Relaxed surfaces of Fe5Pt3 (P4/mmm)

Miller indices refer to the conventional cell with roughly a = 2.8 Å, c = 14.2 Å. A slab's termination, or an adsorbate's site, needn't be the most stable one. Unless it was free, the lattice is the bulk crystal's, which may come from another functional.

A (104) slab (25 Fe and 15 Pt atoms, net moment 84.3 μB), relaxed in r2SCAN:
40
Lattice="2.7726 0 0 0 17.8402 0 0 0 23.1726" pbc="T T F"
Fe 1.386 0.959 6.895
Fe 0 16.563 6.997
Fe 1.386 14.399 7.14
Fe 1.386 5.492 7.215
Pt 0 3.231 7.267
Fe 1.386 9.943 7.386
Pt 0 12.194 7.406
Pt 0 7.738 7.639
Fe 1.386 16.551 8.983
Pt 0 0.922 9.078
Fe 0 14.484 9.235
Fe 1.386 3.168 9.44
Pt 0 5.487 9.444
Fe 1.386 12.383 9.527
Pt 0 10.079 9.653
Fe 1.386 7.737 9.841
Pt 0 16.921 11.182
Fe 1.386 14.715 11.316
Fe 1.386 1.431 11.416
Pt 0 3.749 11.586
Fe 0 12.669 11.586
Fe 1.386 6.068 11.757
Fe 1.386 10.624 11.856
Pt 0 8.418 11.991
Fe 1.386 17.602 13.332
Pt 0 15.26 13.52
Fe 1.386 12.956 13.646
Pt 0 2.012 13.728
Fe 1.386 4.33 13.732
Fe 0 10.855 13.938
Pt 0 6.577 14.094
Fe 1.386 8.787 14.189
Pt 0 17.601 15.534
Pt 0 13.145 15.766
Fe 1.386 15.395 15.787
Pt 0 4.267 15.906
Fe 1.386 2.006 15.957
Fe 1.386 10.939 16.033
Fe 0 8.775 16.175
Fe 1.386 6.54 16.277

A (103) slab (50 Fe and 30 Pt atoms, net moment 167.4 μB), relaxed in r2SCAN:
80
Lattice="2.7726 0 0 0 32.5245 0 0 0 26.1325" pbc="T T F"
Fe 0 0.209 7.054
Fe 1.386 30.681 7.369
Fe 1.386 14.317 7.504
Pt 0 28.512 7.828
Pt 0 12.148 7.887
Fe 1.386 26.249 7.974
Fe 1.386 9.845 8.157
Pt 0 7.64 8.467
Fe 1.386 21.771 8.5
Pt 0 24.076 8.513
Fe 1.386 5.357 8.572
Pt 0 3.153 8.835
Fe 1.386 17.204 8.795
Fe 1.386 0.853 8.911
Pt 0 19.539 8.866
Fe 0 15.095 9.318
Fe 0 31.213 9.36
Fe 1.386 12.971 9.881
Fe 1.386 29.115 9.864
Pt 0 26.758 10.167
Pt 0 10.662 10.259
Fe 1.386 8.309 10.602
Pt 0 5.965 10.71
Pt 0 22.206 10.682
Fe 1.386 24.485 10.682
Fe 1.386 3.651 11.001
Pt 0 17.631 10.989
Fe 1.386 19.914 11.027
Pt 0 1.362 11.082
Fe 1.386 15.473 11.337
Fe 1.386 31.695 11.33
Fe 0 29.696 11.837
Fe 0 13.502 11.863
Fe 1.386 27.676 12.241
Fe 1.386 11.481 12.318
Pt 0 9.282 12.688
Pt 0 25.503 12.712
Fe 1.386 6.93 12.851
Fe 1.386 23.163 12.892
Pt 0 4.586 13.066
Pt 0 20.848 13.066
Fe 1.386 18.533 13.24
Fe 1.386 2.242 13.281
Pt 0 16.193 13.421
Pt 0 32.414 13.444
Fe 1.386 30.215 13.814
Fe 1.386 14.02 13.892
Fe 0 12 14.295
Fe 0 28.194 14.269
Fe 1.386 10.001 14.802
Fe 1.386 26.223 14.796
Fe 1.386 5.52 15.132
Pt 0 7.81 15.051
Fe 1.386 21.782 15.106
Pt 0 24.064 15.144
Pt 0 3.206 15.423
Fe 1.386 0.862 15.531
Fe 1.386 17.211 15.451
Pt 0 19.49 15.451
Pt 0 31.034 15.874
Pt 0 14.938 15.965
Fe 1.386 12.581 16.268
Fe 1.386 28.725 16.252
Fe 0 10.483 16.773
Fe 0 26.601 16.815
Fe 1.386 8.318 17.222
Pt 0 6.019 17.297
Pt 0 22.157 17.267
Fe 1.386 24.492 17.337
Fe 1.386 3.814 17.56
Pt 0 17.62 17.62
Fe 1.386 19.925 17.633
Pt 0 1.531 17.666
Fe 1.386 31.851 17.975
Fe 1.386 15.447 18.159
Pt 0 29.548 18.245
Pt 0 13.184 18.304
Fe 1.386 27.379 18.628
Fe 1.386 11.015 18.763
Fe 0 8.962 19.079

A (102) slab (40 Fe and 24 Pt atoms, net moment 134.1 μB), relaxed in r2SCAN with the first 22 atoms held:
64
Lattice="5.5453 0 0 0 15.0341 0 0 0 24.5286" pbc="T T F"
Pt 0 8.909 10.44
Pt 2.773 8.909 10.44
Fe 1.386 13.902 10.93
Fe 4.159 13.902 10.93
Fe 1.386 6.668 11.042
Fe 4.159 6.668 11.042
Pt 0 4.449 11.653
Pt 2.773 4.449 11.653
Fe 0 11.966 11.653
Fe 2.773 11.966 11.653
Fe 1.386 2.23 12.264
Fe 4.159 2.23 12.264
Fe 1.386 10.03 12.376
Fe 4.159 10.03 12.376
Pt 0 15.023 12.866
Pt 2.773 15.023 12.866
Pt 0 7.886 13.017
Pt 2.773 7.886 13.017
Fe 1.386 12.88 13.507
Fe 4.159 12.88 13.507
Fe 1.386 5.645 13.619
Fe 4.159 5.645 13.619
Fe 1.386 12.162 7.281
Fe 4.159 12.188 7.28
Fe 1.386 4.247 7.444
Pt 2.792 2.146 7.807
Pt 5.526 2.146 7.807
Pt 2.775 10.054 7.898
Pt 5.542 10.054 7.898
Fe 4.159 14.937 8.196
Fe 1.386 15.012 8.243
Fe 1.386 7.795 8.447
Fe 4.159 7.793 8.451
Pt 2.783 5.647 9.034
Pt 5.535 5.647 9.034
Fe 0.005 13.084 9.027
Fe 2.768 13.084 9.027
Fe 4.159 3.373 9.62
Fe 1.386 3.315 9.692
Fe 1.386 11.102 9.783
Fe 4.159 11.109 9.781
Pt 2.784 0.976 10.27
Pt 5.534 0.976 10.27
Pt 0.009 3.396 14.167
Pt 2.763 3.396 14.167
Fe 0.001 10.921 14.275
Fe 2.771 10.921 14.275
Fe 4.159 1.142 14.82
Fe 1.386 1.027 14.961
Fe 1.386 8.919 14.982
Fe 4.159 8.922 14.98
Pt 2.773 13.756 15.496
Pt 5.545 13.756 15.496
Pt 2.776 6.78 15.615
Pt 5.542 6.78 15.615
Fe 1.386 4.647 16.034
Fe 4.159 4.609 16.037
Fe 1.386 11.671 16.206
Fe 4.159 11.662 16.213
Pt 0.016 2.411 16.682
Pt 2.757 2.411 16.682
Fe 0.001 9.621 16.785
Fe 2.772 9.621 16.785
Fe 4.159 0.247 17.024

A (001) slab (5 Fe and 3 Pt atoms, net moment 16.7 μB), relaxed in r2SCAN with the first 3 atoms held:
8
Lattice="2.7726 0 0 0 2.7726 0 0 0 26.4381" pbc="T T F"
Pt 0 0 11.932
Fe 1.386 1.386 13.793
Pt 0 0 15.63
Fe 1.386 1.386 7.169
Fe 0 0 8.629
Fe 1.386 1.386 10.178
Fe 1.386 1.386 17.492
Pt 0 0 19.2
